Relaxed structures: F-43m ZnS(110) on I-42d SiO2(110)

4 cells of ZnS(110) on 3 of SiO2(110), with [1-10] along [001]; the film is strained by −3.5% and −3.9% in the plane and +3.1% along its normal. The learned potential PET-MAD placed the film on the substrate, for up to three pairs of terminations. DFT then relaxed up to 6 Å on each side of the interface, with the rest of the substrate held and the rest of the film rigid, and the same atoms of each slab alone.

The strained slab of F-43m ZnS(110) alone (40 S and 40 Zn atoms), relaxed in r2SCAN+rVV10:
80
Lattice="-5.2997 5.0174 0 -4.4754 -10.0349 0 0 0 32" pbc="T T F"
S -5.161 -5.993 7.025
S -7.81 -3.484 7.025
S -1.598 -2.23 7.025
S -4.247 0.279 7.024
Zn -4.596 -8.05 7.629
Zn -7.246 -5.541 7.629
Zn -3.684 -1.777 7.629
Zn -6.333 0.731 7.629
Zn -4.415 -5.205 9.052
Zn -7.065 -2.696 9.052
Zn -0.852 -1.442 9.052
Zn -3.502 1.066 9.052
S -4.79 -2.947 9.198
S -7.439 -0.438 9.198
S -1.226 0.816 9.198
S -3.877 3.324 9.197
Zn -4.846 -8.316 11.142
S -5.225 -6.062 11.083
Zn -7.496 -5.808 11.142
S -7.874 -3.555 11.083
S -1.662 -2.3 11.083
Zn -3.933 -2.044 11.142
S -4.312 0.21 11.083
Zn -6.583 0.465 11.142
Zn -4.405 -5.193 13.065
S -4.789 -2.945 13.065
Zn -7.055 -2.684 13.065
Zn -0.843 -1.43 13.065
S -7.438 -0.436 13.065
S -1.226 0.818 13.065
Zn -3.493 1.079 13.065
S -3.876 3.327 13.065
Zn -4.862 -8.329 15.023
S -5.245 -6.081 15.023
Zn -7.512 -5.82 15.023
S -7.895 -3.572 15.023
S -1.682 -2.318 15.023
Zn -3.949 -2.057 15.023
S -4.332 0.191 15.023
Zn -6.599 0.451 15.023
Zn -4.405 -5.193 16.981
S -4.789 -2.945 16.981
Zn -7.055 -2.684 16.981
Zn -0.843 -1.43 16.981
S -7.438 -0.436 16.981
S -1.226 0.818 16.981
Zn -3.493 1.079 16.981
S -3.876 3.327 16.981
Zn -4.862 -8.329 18.939
S -5.245 -6.081 18.939
Zn -7.512 -5.82 18.939
S -7.895 -3.572 18.939
S -1.682 -2.318 18.939
Zn -3.949 -2.057 18.939
S -4.332 0.191 18.939
Zn -6.599 0.451 18.939
Zn -4.391 -5.181 20.86
S -4.769 -2.928 20.922
Zn -7.041 -2.672 20.86
Zn -0.828 -1.418 20.86
S -7.419 -0.419 20.922
S -1.207 0.835 20.922
Zn -3.478 1.091 20.86
S -3.857 3.344 20.922
S -5.247 -6.085 22.805
S -7.897 -3.577 22.805
S -1.685 -2.322 22.805
S -4.335 0.186 22.805
Zn -4.873 -8.343 22.95
Zn -7.523 -5.834 22.95
Zn -3.96 -2.071 22.95
Zn -6.61 0.438 22.95
Zn -4.142 -4.916 24.372
Zn -6.792 -2.407 24.372
Zn -0.579 -1.153 24.372
Zn -3.229 1.356 24.372
S -4.705 -2.859 24.976
S -7.355 -0.35 24.976
S -1.143 0.904 24.976
S -3.793 3.413 24.976
